Relaxed crystal structures

Sc4IrPt2 (R-3m), relaxed in r2SCAN:
{"group": "R-3m", "cell": {"a": 4.561, "c": 22.355}, "sites": [["Sc", "6c", 0, 0, 0.1256], ["Sc", "6c", 0, 0, 0.3764], ["Ir", "3a", 0, 0, 0], ["Pt", "6c", 0, 0, 0.2506]]}
